Relaxed structures from a DFT study of Zn on Si's site next to interstitial O in Si (Fd-3m)

They can include metastable forms and reference structures, such as a clean host or a free molecule. Learned potentials proposed many of the starting structures, and made any amorphous part.

A periodic cell (OSi255Zn), relaxed in DD-r2SCAN (8.5% exact exchange):
257
Lattice="-10.8755 10.8755 10.8755 10.8755 -10.8755 10.8755 10.8755 10.8755 -10.8755" pbc="T T T"
Si 9.521 9.522 -9.512
Si 8.149 8.149 -5.457
Si 10.873 10.874 -5.454
Si 5.438 5.439 -5.425
Si 14.959 4.085 -4.075
Si 6.8 6.8 -4.076
Si 12.237 6.764 -4.123
Si 9.506 9.507 -4.11
Si 6.763 12.238 -4.123
Si 4.084 14.96 -4.075
Si 4.103 4.104 -4.015
Si 10.865 8.108 -2.79
Si 8.107 10.866 -2.79
Si 5.453 2.717 -2.686
Si 10.877 2.72 -2.718
Si 16.304 2.725 -2.705
Si 8.156 5.434 -2.719
Si 2.716 5.454 -2.686
Si 13.594 5.452 -2.719
Si 5.433 8.157 -2.719
Si 2.719 10.878 -2.718
Si 5.451 13.595 -2.719
Si 2.724 16.305 -2.705
Si 9.522 1.359 -1.354
Si 14.946 1.36 -1.354
Si 12.237 4.085 -1.363
Si 9.516 6.796 -1.371
Si 1.358 9.523 -1.354
Si 6.795 9.516 -1.37
Si 12.193 9.466 -1.448
Si 4.084 12.238 -1.363
Si 9.465 12.194 -1.448
Si 1.359 14.947 -1.354
Si 4.084 1.354 -1.341
Si 1.353 4.085 -1.341
Si 6.808 4.079 -1.342
Si 4.078 6.809 -1.342
Si 10.713 10.714 -0.16
Si 0.002 0.003 0.009
Si 16.3 0.001 0.01
Si 2.715 2.716 0.009
Si 8.168 2.718 0.01
Si 13.591 2.725 -0.001
Si 5.427 5.428 0.006
Si 10.876 5.444 -0.005
Si 8.13 8.131 -0.006
Si 2.717 8.169 0.01
Si 5.444 10.877 -0.005
Si 2.724 13.592 -0.001
Si 0 16.301 0.01
Si 14.942 -1.364 1.362
Si 1.359 1.36 1.366
Si 6.805 1.355 1.362
Si 12.234 1.36 1.351
Si 17.663 1.364 1.362
Si 4.072 4.073 1.364
Si 9.526 4.083 1.362
Si 14.946 4.09 1.359
Si 1.354 6.806 1.362
Si 6.781 6.782 1.357
Si 12.228 6.81 1.358
Si 4.082 9.527 1.362
Si 9.473 9.474 1.361
Si 1.359 12.235 1.351
Si 6.809 12.229 1.358
Si 4.089 14.947 1.359
Si 1.363 17.664 1.362
Si 2.731 -0.013 2.714
Si 8.165 -0.008 2.717
Si 13.58 -0.003 2.714
Si 19.027 0.003 2.716
Si -0.014 2.732 2.714
Si 5.442 2.716 2.716
Si 10.889 2.722 2.714
Si 16.303 2.727 2.717
Si 2.715 5.443 2.716
Si 8.159 5.44 2.715
Si 13.587 5.45 2.719
Si -0.009 8.166 2.717
Si 5.439 8.16 2.715
Si 10.863 8.154 2.725
Si 2.721 10.89 2.714
Si 8.153 10.864 2.725
Si -0.004 13.581 2.714
Si 5.449 13.588 2.719
Si 2.726 16.304 2.717
Si 0.002 19.028 2.716
Si 14.957 -4.077 4.088
Si 1.363 -1.364 4.071
Si 6.806 -1.373 4.072
Si 12.23 -1.365 4.082
Si 17.664 -1.36 4.068
Si -1.365 1.364 4.071
Si 4.083 1.355 4.071
Si 9.533 1.357 4.063
Si 14.935 1.363 4.063
Si 1.354 4.083 4.071
Si 6.805 4.079 4.068
Si 12.238 4.084 4.082
Si -1.374 6.807 4.072
Si 4.078 6.806 4.068
Si 9.512 6.796 4.088
Si 1.356 9.534 4.063
Si 6.795 9.513 4.088
Si -1.366 12.231 4.082
Si 4.083 12.239 4.082
Si 1.362 14.936 4.063
Si -4.078 14.958 4.088
Si -1.361 17.665 4.068
Si 12.18 9.48 4.164
Si 9.479 12.181 4.164
Si 2.726 -2.725 5.424
Si 8.16 -2.734 5.432
Si 13.591 -2.719 5.444
Si 5.443 -0.008 5.424
Si 10.873 -0.003 5.442
Si 16.287 -0.001 5.411
Si -2.726 2.727 5.424
Si 2.72 2.721 5.422
Si 8.181 2.72 5.411
Si 13.596 2.722 5.442
Si -0.009 5.444 5.424
Si 5.444 5.445 5.418
Si 10.877 5.438 5.444
Si -2.735 8.161 5.432
Si 2.719 8.182 5.411
Si -0.004 10.873 5.442
Si 5.437 10.878 5.444
Si -2.72 13.592 5.444
Si 2.721 13.597 5.442
Si -0.002 16.288 5.411
Si 10.875 -5.422 5.473
Si 13.593 8.142 5.473
Si 8.154 8.155 5.451
Si 10.842 10.843 5.527
Si -5.423 10.876 5.473
Si 8.141 13.594 5.473
Si 9.514 -6.796 6.817
Si 6.794 -4.076 6.801
Si 12.237 -4.067 6.822
Si 4.074 -1.355 6.789
Si 9.509 -1.365 6.8
Si 14.95 -1.357 6.796
Si 1.359 1.36 6.776
Si 6.83 1.357 6.752
Si 12.234 1.36 6.798
Si -1.356 4.075 6.789
Si 4.087 4.088 6.765
Si 9.518 4.077 6.796
Si -4.076 6.795 6.801
Si 1.356 6.83 6.752
Si 6.793 6.794 6.799
Si 12.231 6.786 6.822
Si -6.797 9.515 6.817
Si -1.366 9.51 6.8
Si 4.076 9.519 6.796
Si -4.068 12.238 6.822
Si 1.359 12.235 6.798
Si 6.785 12.232 6.822
Si -1.358 14.951 6.796
Si 9.489 9.49 6.861
Si 2.711 0.007 8.143
Si 0.006 2.712 8.143
Si 5.486 2.729 8.085
Si 2.728 5.487 8.085
Si 10.871 -8.153 8.179
Si 8.149 -5.431 8.167
Si 5.428 -2.71 8.157
Si 10.869 -2.711 8.17
Si 8.142 0 8.156
Si 10.874 2.716 8.158
Si -2.711 5.429 8.157
Si 8.16 5.438 8.156
Si -0.001 8.143 8.156
Si 10.877 8.141 8.19
Si -5.432 8.15 8.167
Si 5.437 8.161 8.156
Si -8.154 10.872 8.179
Si -2.711 10.87 8.17
Si 2.716 10.875 8.158
Si 8.14 10.878 8.19
Si 4.127 1.401 9.428
Si 1.4 4.128 9.428
Si 9.509 -9.51 9.535
Si 6.784 -6.782 9.528
Si 9.5 -4.066 9.528
Si 4.058 -4.044 9.529
Si 6.762 -1.34 9.529
Si 9.509 1.357 9.512
Si -4.045 4.059 9.529
Si 6.798 4.078 9.505
Si -6.783 6.785 9.528
Si -1.341 6.763 9.529
Si 4.077 6.799 9.505
Si 9.515 6.785 9.534
Si -9.511 9.51 9.535
Si -4.067 9.501 9.528
Si 1.356 9.51 9.512
Si 6.784 9.516 9.534
Si 2.88 2.881 10.715
Si 8.144 -8.144 10.884
Si 5.417 -5.412 10.878
Si 10.862 -5.426 10.884
Si 2.675 -2.669 10.874
Si 8.13 -2.699 10.878
Si 5.388 0.044 10.874
Si 10.869 0.002 10.875
Si -2.67 2.675 10.874
Si 8.149 2.718 10.871
Si -5.413 5.418 10.878
Si 0.043 5.389 10.874
Si 5.463 5.464 10.87
Si -8.145 8.145 10.884
Si -2.7 8.131 10.878
Si 2.717 8.15 10.871
Si 8.166 8.167 10.881
Si -5.427 10.863 10.884
Si 0.001 10.87 10.875
Zn 1.359 1.36 11.421
Si 9.487 -6.769 12.242
Si 6.725 -4.006 12.241
Si 9.504 -1.352 12.235
Si 6.784 1.366 12.234
Si 4.119 4.12 12.237
Si 9.511 4.067 12.237
Si -4.007 6.725 12.241
Si 1.365 6.785 12.234
Si 6.811 6.812 12.232
Si -6.77 9.488 12.242
Si -1.353 9.505 12.235
Si 3.884 -1.166 12.253
Si -1.167 3.885 12.253
O 1.359 1.36 13.454
Si 8.109 -5.391 13.588
Si 5.323 -2.604 13.581
Si 8.143 0.007 13.594
Si 5.439 2.73 13.6
Si -2.605 5.324 13.581
Si 2.729 5.44 13.6
Si 8.153 5.434 13.59
Si -5.392 8.11 13.588
Si 0.006 8.144 13.594
Si 5.433 8.154 13.59
Si 2.545 0.173 13.846
Si 0.172 2.546 13.846
Si 6.787 -6.783 14.948
Si -6.784 6.787 14.948
Si 4.064 -4.055 14.95
Si 6.773 -1.346 14.95
Si 4.114 1.414 15.039
Si -4.056 4.065 14.95
Si 1.413 4.115 15.039
Si -1.347 6.774 14.95
Si 5.432 -5.422 16.307
Si -5.423 5.433 16.307
Si 2.75 2.751 16.403
Si 1.359 1.36 17.706

A periodic cell (OSi255Zn, charge -1, net moment 1 μB), relaxed in DD-r2SCAN (8.5% exact exchange):
257
Lattice="-10.8755 10.8755 10.8755 10.8755 -10.8755 10.8755 10.8755 10.8755 -10.8755" pbc="T T T"
Si 10.882 8.168 -8.159
Si 9.523 6.813 -6.802
Si 8.128 8.156 -5.464
Si 13.591 8.157 -5.437
Si 9.516 4.078 -4.078
Si 6.783 6.798 -4.084
Si 12.221 6.792 -4.093
Si 9.467 9.52 -4.117
Si 6.784 12.238 -4.089
Si 10.799 8.135 -2.786
Si 5.431 2.718 -2.719
Si 16.315 2.727 -2.715
Si 2.72 5.44 -2.716
Si 8.135 5.429 -2.728
Si 13.575 5.42 -2.736
Si 5.433 8.159 -2.718
Si 8.136 10.881 -2.732
Si 5.432 13.599 -2.724
Si 2.716 16.304 -2.709
Si 12.12 9.501 -1.45
Si 14.956 1.363 -1.357
Si 6.783 4.072 -1.358
Si 12.221 4.063 -1.365
Si 4.075 6.799 -1.357
Si 9.484 6.785 -1.371
Si 14.924 6.779 -1.377
Si 1.361 9.514 -1.363
Si 6.793 9.517 -1.361
Si 4.079 12.236 -1.361
Si 9.497 12.23 -1.37
Si 1.363 14.948 -1.352
Si 6.793 14.954 -1.36
Si 9.523 1.354 -1.344
Si 13.347 8.012 -0.144
Si 10.882 -0.002 0.012
Si 16.309 0.001 0.006
Si 2.716 2.717 -0.004
Si 8.128 2.693 -0.001
Si 13.591 2.72 0
Si 5.433 5.438 0.003
Si 10.799 5.37 -0.021
Si 2.72 8.158 0.002
Si 8.152 8.158 0.002
Si 0.006 10.875 -0.002
Si 5.437 10.878 0.001
Si 10.859 10.887 -0.016
Si 2.722 13.591 0.005
Si 8.151 13.597 -0.003
Si 0.018 16.331 -0.002
Si 12.12 6.706 1.345
Si 4.072 -1.359 1.36
Si 9.515 -1.363 1.363
Si 14.947 -1.359 1.36
Si 20.391 -1.356 1.356
Si 6.778 1.341 1.362
Si 1.357 1.36 1.358
Si 12.235 1.362 1.366
Si 17.674 1.364 1.357
Si 9.467 4.039 1.364
Si -1.357 4.079 1.36
Si 4.074 4.075 1.359
Si 14.948 4.082 1.36
Si 1.361 6.794 1.357
Si 6.793 6.796 1.361
Si -1.35 9.52 1.364
Si 4.079 9.516 1.36
Si 9.521 9.513 1.357
Si 1.364 12.232 1.36
Si 6.799 12.235 1.361
Si -1.328 14.984 1.363
Si 4.081 14.955 1.361
Si 1.37 17.685 1.36
Si 5.433 -2.713 2.72
Si 2.716 0.003 2.72
Si 8.155 -0.002 2.721
Si 13.591 0 2.722
Si 19.03 0.002 2.717
Si 0 2.719 2.719
Si 5.428 2.711 2.721
Si 10.872 2.722 2.721
Si 16.312 2.723 2.715
Si -2.717 5.439 2.717
Si 2.719 5.435 2.721
Si 8.136 5.425 2.725
Si 13.588 5.454 2.702
Si 10.859 8.14 2.731
Si 0.006 8.154 2.719
Si 5.437 8.157 2.722
Si -2.689 10.889 2.733
Si 2.722 10.875 2.718
Si 8.161 10.873 2.716
Si 0.012 13.6 2.717
Si 5.441 13.596 2.721
Si -2.701 16.335 2.717
Si 2.724 16.318 2.719
Si 4.081 -4.076 4.082
Si 1.359 -1.353 4.081
Si 6.798 -1.362 4.083
Si 12.232 -1.361 4.079
Si 17.654 -1.357 4.06
Si -1.361 1.362 4.079
Si 4.074 1.355 4.083
Si 9.515 1.36 4.081
Si 14.949 1.364 4.074
Si 1.362 4.073 4.082
Si 6.783 4.068 4.082
Si 12.236 4.092 4.075
Si -1.35 6.793 4.081
Si 4.079 6.795 4.079
Si 9.497 6.787 4.073
Si 1.364 9.516 4.076
Si 6.799 9.518 4.079
Si 12.237 9.481 4.073
Si -1.339 12.246 4.09
Si 4.081 12.233 4.076
Si -4.051 14.986 4.082
Si 1.367 14.955 4.075
Si -3.993 9.535 4.156
Si 5.439 -5.434 5.446
Si 16.306 -5.438 5.437
Si 8.158 -2.723 5.443
Si 13.591 -2.723 5.436
Si -0.003 0.002 5.441
Si 5.437 -0.004 5.442
Si 10.876 0 5.438
Si 16.303 0.002 5.43
Si -2.723 2.723 5.435
Si 2.717 2.713 5.445
Si 8.152 2.716 5.442
Si 13.592 2.726 5.432
Si 0.005 5.434 5.439
Si 5.432 5.432 5.443
Si 10.87 5.443 5.439
Si 2.722 8.161 5.435
Si 8.151 8.153 5.441
Si 10.872 10.83 5.424
Si 0.012 10.874 5.443
Si 5.441 10.878 5.44
Si -2.715 13.598 5.441
Si 2.721 13.59 5.433
Si -0.004 16.308 5.426
Si -2.666 8.15 5.481
Si 13.564 8.151 5.451
Si -5.393 10.888 5.478
Si 14.944 -6.798 6.796
Si 6.792 -4.07 6.813
Si 12.232 -4.087 6.792
Si 4.072 -1.36 6.801
Si 9.518 -1.359 6.798
Si 14.95 -1.36 6.794
Si 1.36 1.356 6.811
Si 6.794 1.357 6.803
Si 12.238 1.362 6.792
Si -1.36 4.077 6.797
Si 4.076 4.074 6.804
Si 9.515 4.078 6.796
Si 14.952 4.085 6.793
Si -4.078 6.798 6.796
Si 1.363 6.805 6.791
Si 6.793 6.796 6.798
Si 12.237 6.783 6.813
Si -1.328 9.519 6.828
Si 4.081 9.517 6.799
Si 9.501 9.521 6.805
Si -4.051 12.238 6.83
Si 1.367 12.231 6.798
Si 6.8 12.241 6.799
Si 4.074 14.948 6.791
Si 2.716 5.448 8.147
Si 8.159 -5.437 8.157
Si 5.425 -2.709 8.175
Si 10.877 -2.723 8.154
Si 2.713 -0.017 8.173
Si 8.159 -0.002 8.158
Si 13.594 0.002 8.154
Si -0.005 2.719 8.162
Si 5.428 2.707 8.167
Si 10.88 2.72 8.153
Si -2.722 5.437 8.156
Si 8.154 5.437 8.156
Si -5.441 8.16 8.151
Si 0.018 8.155 8.174
Si 5.436 8.155 8.161
Si 10.869 8.156 8.153
Si -2.701 10.873 8.178
Si 2.724 10.875 8.161
Si 8.146 10.875 8.165
Si -0.004 13.583 8.152
Si 6.792 -6.781 9.525
Si 12.232 -6.802 9.508
Si 9.516 -4.076 9.518
Si 6.8 -1.347 9.532
Si 4.067 1.36 9.544
Si 9.526 1.362 9.512
Si 1.362 4.094 9.502
Si 6.797 4.077 9.517
Si -6.797 6.798 9.514
Si -1.36 6.797 9.518
Si 4.078 6.795 9.517
Si 9.515 6.799 9.516
Si -4.08 9.512 9.517
Si 1.371 9.516 9.529
Si 6.79 9.519 9.522
Si -6.805 12.23 9.511
Si 8.158 -8.151 10.872
Si 5.425 -5.419 10.886
Si 10.877 -5.441 10.872
Si 8.161 -2.712 10.882
Si 5.54 0.102 10.898
Si 2.689 2.732 10.87
Si 8.209 2.762 10.869
Si -5.44 5.441 10.874
Si -0.007 5.434 10.875
Si 5.434 5.432 10.879
Si -8.155 8.163 10.87
Si -2.721 8.156 10.877
Si 2.72 8.151 10.882
Si 8.154 8.158 10.876
Si -5.449 10.867 10.872
O 3.191 -1.837 11.759
Si 6.8 -4.063 12.247
Si 1.362 1.354 12.2
Si -1.375 4.086 12.24
Si 4.077 4.067 12.234
Si -4.086 6.803 12.238
Si 1.356 6.79 12.236
Si 6.795 6.798 12.232
Si 6.882 1.437 12.254
Si 4.374 -1.053 12.542
Si -0.004 2.705 13.549
Si 5.482 2.759 13.607
Si -2.73 5.445 13.594
Si 2.716 5.426 13.592
Si -0.002 8.151 13.597
Si 5.426 8.153 13.586
Si 5.54 -2.697 13.697
Zn 2.62 0.16 13.754
Si -1.341 1.349 14.944
Si 1.362 4.045 14.934
Si 4.071 6.792 14.949
Si 6.794 -6.792 14.952
Si 4.067 -4.05 14.954
Si 4.199 1.385 14.979
Si -4.076 4.079 14.96
Si -1.359 6.789 14.958
Si 5.428 -5.428 16.301
Si -2.708 2.709 16.304
Si 2.745 2.7 16.295
Si 0.01 5.418 16.302
Si 1.362 1.34 17.64
Si 4.077 -1.361 17.661
Si -1.358 4.074 17.669
Si 2.716 -0.003 19.021
Si 0.01 2.707 19.013
Si 1.356 -1.358 20.385
Si -1.359 1.364 20.384
Si -0.002 0.003 21.746

A periodic cell (OSi255Zn, charge -2), relaxed in DD-r2SCAN (8.5% exact exchange):
257
Lattice="-10.8755 10.8755 10.8755 10.8755 -10.8755 10.8755 10.8755 10.8755 -10.8755" pbc="T T T"
Si 9.518 9.517 -9.515
Si 10.882 8.164 -8.154
Si 8.157 10.873 -8.152
Si 9.523 6.805 -6.803
Si 6.798 9.511 -6.794
Si 8.157 8.15 -5.433
Si 13.59 8.158 -5.436
Si 5.439 10.875 -5.437
Si 6.788 6.782 -4.088
Si 12.228 6.793 -4.082
Si 4.08 9.513 -4.078
Si 9.516 9.512 -4.074
Si 6.795 12.236 -4.078
Si 13.586 5.371 -2.785
Si 8.156 5.436 -2.72
Si 2.729 5.454 -2.703
Si 5.441 8.152 -2.72
Si 10.884 8.164 -2.706
Si 2.721 10.876 -2.72
Si 8.156 10.878 -2.719
Si 5.436 13.6 -2.722
Si 14.989 6.681 -1.476
Si 9.523 1.354 -1.352
Si 14.947 1.357 -1.354
Si 1.361 4.086 -1.356
Si 6.788 4.068 -1.375
Si 12.228 4.074 -1.363
Si 17.685 4.059 -1.364
Si 9.517 6.798 -1.359
Si 1.361 9.521 -1.356
Si 6.799 9.513 -1.362
Si 4.079 12.238 -1.361
Si 9.526 12.219 -1.357
Si 4.082 17.664 -1.352
Si 20.383 1.358 -1.344
Si 4.076 6.81 -1.346
Si 13.656 8.01 -0.147
Si 10.882 0.003 0.007
Si 16.298 0 0.017
Si 2.723 2.719 -0.006
Si 8.157 2.723 -0.006
Si 13.59 2.72 0.002
Si 19.032 2.707 0.012
Si 0.007 5.437 0.005
Si 5.441 5.436 -0.005
Si 16.33 5.413 -0.014
Si 10.884 5.45 0.007
Si 2.721 8.164 0.008
Si 8.161 8.161 0.005
Si 5.44 10.876 -0.002
Si 2.716 13.595 -0.002
Si -0.001 16.314 0.002
Si 5.435 16.307 0.006
Si 12.264 6.816 1.348
Si 9.518 -1.359 1.36
Si 14.948 -1.365 1.37
Si 4.073 -1.348 1.354
Si 1.364 1.358 1.356
Si 6.798 1.363 1.354
Si 12.237 1.36 1.368
Si 17.667 1.358 1.371
Si -1.345 4.064 1.361
Si 4.08 4.079 1.357
Si 9.516 4.083 1.355
Si 14.956 4.078 1.357
Si 1.361 6.801 1.365
Si 6.799 6.795 1.357
Si -1.364 9.522 1.366
Si 4.08 9.518 1.361
Si 9.522 9.521 1.364
Si 1.356 12.237 1.359
Si 6.801 12.234 1.358
Si 4.076 14.95 1.362
Si 1.361 17.678 1.357
Si 5.423 -2.702 2.718
Si 2.72 0.006 2.719
Si 8.157 0.005 2.716
Si 13.596 0 2.725
Si 0.01 2.709 2.722
Si 5.439 2.72 2.718
Si 10.874 2.725 2.72
Si 16.312 2.722 2.724
Si -2.694 5.415 2.719
Si 2.721 5.436 2.72
Si 8.156 5.437 2.722
Si 13.601 5.446 2.715
Si -0.002 8.156 2.721
Si 5.44 8.155 2.719
Si 10.891 8.178 2.728
Si 2.715 10.869 2.713
Si 8.161 10.882 2.725
Si -0.008 13.594 2.718
Si 5.437 13.59 2.716
Si -2.713 16.319 2.729
Si 2.715 16.314 2.718
Si 4.071 -4.073 4.076
Si 9.507 -4.063 4.077
Si 1.362 -1.351 4.079
Si 12.24 -1.363 4.077
Si 6.791 -1.348 4.077
Si -1.361 1.361 4.082
Si 4.08 1.362 4.079
Si 9.515 1.363 4.08
Si 14.956 1.36 4.081
Si -4.084 4.088 4.083
Si 1.368 4.071 4.082
Si 6.795 4.078 4.079
Si 12.238 4.087 4.075
Si -1.348 6.785 4.084
Si 4.079 6.796 4.081
Si 9.526 6.8 4.062
Si -4.07 9.517 4.108
Si 1.356 9.516 4.081
Si 6.801 9.515 4.077
Si -1.369 12.235 4.078
Si 4.079 12.22 4.063
Si 1.354 14.952 4.074
Si 6.787 14.96 4.075
Si 12.115 9.575 4.174
Si 10.862 -5.413 5.44
Si 8.157 -2.707 5.426
Si 13.599 -2.725 5.438
Si -0.001 0.001 5.444
Si 5.437 0.005 5.441
Si 10.886 0.003 5.428
Si -2.722 2.724 5.44
Si 2.723 2.715 5.445
Si 8.153 2.721 5.443
Si 13.599 2.726 5.434
Si 0.009 5.428 5.44
Si 5.436 5.435 5.444
Si 10.88 5.447 5.436
Si -2.706 8.148 5.431
Si 2.716 8.155 5.439
Si 8.162 8.156 5.436
Si -0.008 10.875 5.437
Si 5.437 10.873 5.434
Si -2.744 13.588 5.432
Si 2.713 13.568 5.411
Si -0.008 16.311 5.436
Si 5.431 16.313 5.429
Si 10.799 10.914 5.532
Si 8.136 13.607 5.451
Si 9.518 -6.793 6.802
Si 14.914 -6.793 6.801
Si 6.809 -4.083 6.778
Si 12.237 -4.075 6.805
Si 4.08 -1.362 6.797
Si 9.531 -1.357 6.783
Si 1.363 1.356 6.806
Si 6.791 1.364 6.807
Si 12.243 1.363 6.79
Si -1.356 4.075 6.804
Si 4.079 4.075 6.808
Si 9.52 4.085 6.794
Si 14.954 4.089 6.794
Si -4.078 6.805 6.799
Si 1.36 6.793 6.802
Si 6.8 6.798 6.794
Si 12.245 6.815 6.784
Si -6.769 9.524 6.796
Si -1.362 9.514 6.801
Si 4.076 9.519 6.793
Si 9.469 9.522 6.843
Si -4.086 12.194 6.784
Si 1.354 12.231 6.795
Si 6.787 12.232 6.804
Si -1.373 14.944 6.787
Si 4.078 14.912 6.755
Si 5.455 -2.733 8.131
Si 8.181 0 8.134
Si 10.884 2.721 8.147
Si -5.442 13.589 8.127
Si 10.862 -8.154 8.181
Si 8.159 -5.439 8.156
Si 10.882 -2.714 8.156
Si 2.726 -0.004 8.165
Si 0.004 2.717 8.166
Si 5.426 2.714 8.181
Si -2.721 5.44 8.156
Si 2.715 5.435 8.166
Si 8.155 5.437 8.159
Si 13.591 5.447 8.154
Si -5.449 8.152 8.165
Si -0.001 8.158 8.158
Si 5.435 8.162 8.151
Si 10.874 8.16 8.157
Si -2.713 10.886 8.162
Si 2.715 10.874 8.157
Si 8.123 10.877 8.192
Si -0.008 13.593 8.155
Si 5.431 13.586 8.156
Si 9.527 -4.081 9.513
Si 1.389 -1.371 9.535
Si 6.837 -1.372 9.478
Si 4.069 1.348 9.549
Si 9.528 1.365 9.504
Si -4.076 4.075 9.517
Si 1.369 4.065 9.534
Si 6.797 4.08 9.524
Si 12.236 4.083 9.512
Si -1.359 6.798 9.518
Si 4.082 6.805 9.508
Si 9.517 6.799 9.516
Si -9.508 9.523 9.506
Si -4.078 9.517 9.51
Si 1.361 9.513 9.521
Si 6.776 9.515 9.538
Si -6.797 12.238 9.503
Si 5.515 -0.003 10.836
Si 8.174 -2.725 10.87
Si 0.016 0.009 10.897
Si 10.873 0.002 10.875
Si -2.713 2.717 10.875
Si 2.706 2.712 10.928
Si 8.17 2.712 10.867
Si -0.002 5.438 10.879
Si 5.426 5.446 10.871
Si -8.156 8.159 10.871
Si -2.723 8.162 10.874
Si 2.719 8.152 10.878
Si 8.153 8.155 10.881
Si -10.872 10.871 10.874
Si -5.439 10.881 10.868
Si 4.256 -1.596 11.999
Si 6.837 -4.116 12.222
Si 6.806 1.389 12.236
Si -1.407 4.124 12.241
Si 4.107 4.077 12.243
Si 9.514 4.082 12.233
Si -4.1 6.819 12.234
Si 1.367 6.787 12.242
Si 6.798 6.792 12.236
Si 1.239 1.455 12.294
O 2.99 -0.89 12.703
Si 5.515 -2.758 13.592
Si 8.143 0.001 13.596
Si 5.422 2.7 13.596
Si -0.076 2.813 13.633
Si 2.719 5.419 13.601
Si -2.752 5.473 13.596
Si 5.437 8.149 13.6
Si 0.003 8.155 13.59
Si 2.49 0.221 13.815
Si 4.069 -4.045 14.942
Si 6.79 4.065 14.913
Si -1.383 1.381 14.975
Zn 4.087 1.392 14.987
Si 1.35 4.097 15
Si 4.079 6.784 14.957
Si 5.426 -5.414 16.308
Si 2.706 -2.667 16.306
Si 5.422 0.002 16.294
Si 2.71 2.726 16.321
Si 5.433 5.408 16.308
Si 1.35 1.405 17.692
Si 2.719 0.007 19.013
